Relaxed crystal structures

MgHg3In2 (P-6m2), relaxed in r2SCAN:
{"group": "P-6m2", "cell": {"a": 3.5, "c": 13.735}, "sites": [["Mg", "1a", 0, 0, 0], ["Hg", "1d", "1/3", "2/3", 0.5], ["Hg", "2h", "1/3", "2/3", 0.1544], ["In", "2g", 0, 0, 0.3271]]}

BaHgIn (Pnma), relaxed in r2SCAN:
{"group": "Pnma", "cell": {"a": 8.431, "b": 5.168, "c": 8.79}, "sites": [["Ba", "4c", 0.0054, 0.25, 0.7073], ["Hg", "4c", 0.303, 0.25, 0.4145], ["In", "4c", 0.1876, 0.25, 0.0846]]}

KHg2In2 (I4/mmm), relaxed in r2SCAN:
{"group": "I4/mmm", "cell": {"a": 4.733, "c": 12.916}, "sites": [["K", "2a", 0, 0, 0], ["In", "4d", 0, 0.5, 0.25], ["Hg", "4e", 0, 0, 0.3898]]}

BaHgIn (P63/mmc), relaxed in r2SCAN:
{"group": "P6_3/mmc", "cell": {"a": 5.161, "c": 8.559}, "sites": [["Ba", "2a", 0, 0, 0], ["Hg", "2c", "1/3", "2/3", 0.25], ["In", "2d", "1/3", "2/3", 0.75]]}

KHgIn (Pnma), relaxed in r2SCAN:
{"group": "Pnma", "cell": {"a": 8.419, "b": 5.078, "c": 8.618}, "sites": [["K", "4c", 0.0126, 0.25, 0.6705], ["Hg", "4c", 0.3022, 0.25, 0.3809], ["In", "4c", 0.1511, 0.25, 0.0644]]}

CaHgIn (Pnma), relaxed in r2SCAN:
{"group": "Pnma", "cell": {"a": 7.524, "b": 4.872, "c": 8.463}, "sites": [["Ca", "4c", 0.0037, 0.25, 0.715], ["Hg", "4c", 0.2857, 0.25, 0.4134], ["In", "4c", 0.2008, 0.25, 0.0842]]}

Ba4Hg5In3 (Pm), relaxed in r2SCAN:
{"group": "Pm", "cell": {"a": 8.446, "b": 5.149, "c": 8.818, "beta": 89.07}, "sites": [["Ba", "1a", 0.005, 0, 0.707], ["Ba", "1b", 0.4951, 0.5, 0.2085], ["Ba", "1b", 1.005, 0.5, 0.282], ["Ba", "1a", 0.5067, 0, 0.7945], ["Hg", "1a", 0.3115, 0, 0.4214], ["Hg", "1b", 0.1889, 0.5, 0.9091], ["Hg", "1b", 0.7038, 0.5, 0.5853], ["Hg", "1a", 0.7879, 0, 0.0861], ["Hg", "1a", 0.2094, 0, 0.0865], ["In", "1b", 0.3138, 0.5, 0.5849], ["In", "1b", 0.8149, 0.5, 0.9153], ["In", "1a", 0.6928, 0, 0.416]]}

BaHg2In (Fm-3m), relaxed in r2SCAN:
{"group": "Fm-3m", "cell": {"a": 7.776}, "sites": [["Ba", "4a", 0, 0, 0], ["In", "4b", 0.5, 0.5, 0.5], ["Hg", "8c", 0.25, 0.25, 0.25]]}

KHg2In (Fm-3m), relaxed in r2SCAN:
{"group": "Fm-3m", "cell": {"a": 7.665}, "sites": [["K", "4a", 0, 0, 0], ["In", "4b", 0.5, 0.5, 0.5], ["Hg", "8c", 0.25, 0.25, 0.25]]}

BaHgIn (Imm2), relaxed in r2SCAN:
{"group": "Imm2", "cell": {"a": 5.171, "b": 8.387, "c": 8.878}, "sites": [["Ba", "2a", 0, 0, 0.707], ["Ba", "2b", 0, 0.5, 0.7763], ["In", "4d", 0, 0.1878, 0.0714], ["Hg", "4d", 0, 0.2794, 0.4042]]}

BaHg2In2 (I4/mmm), relaxed in r2SCAN:
{"group": "I4/mmm", "cell": {"a": 4.789, "c": 12.589}, "sites": [["Ba", "2a", 0, 0, 0], ["In", "4d", 0, 0.5, 0.25], ["Hg", "4e", 0, 0, 0.3868]]}
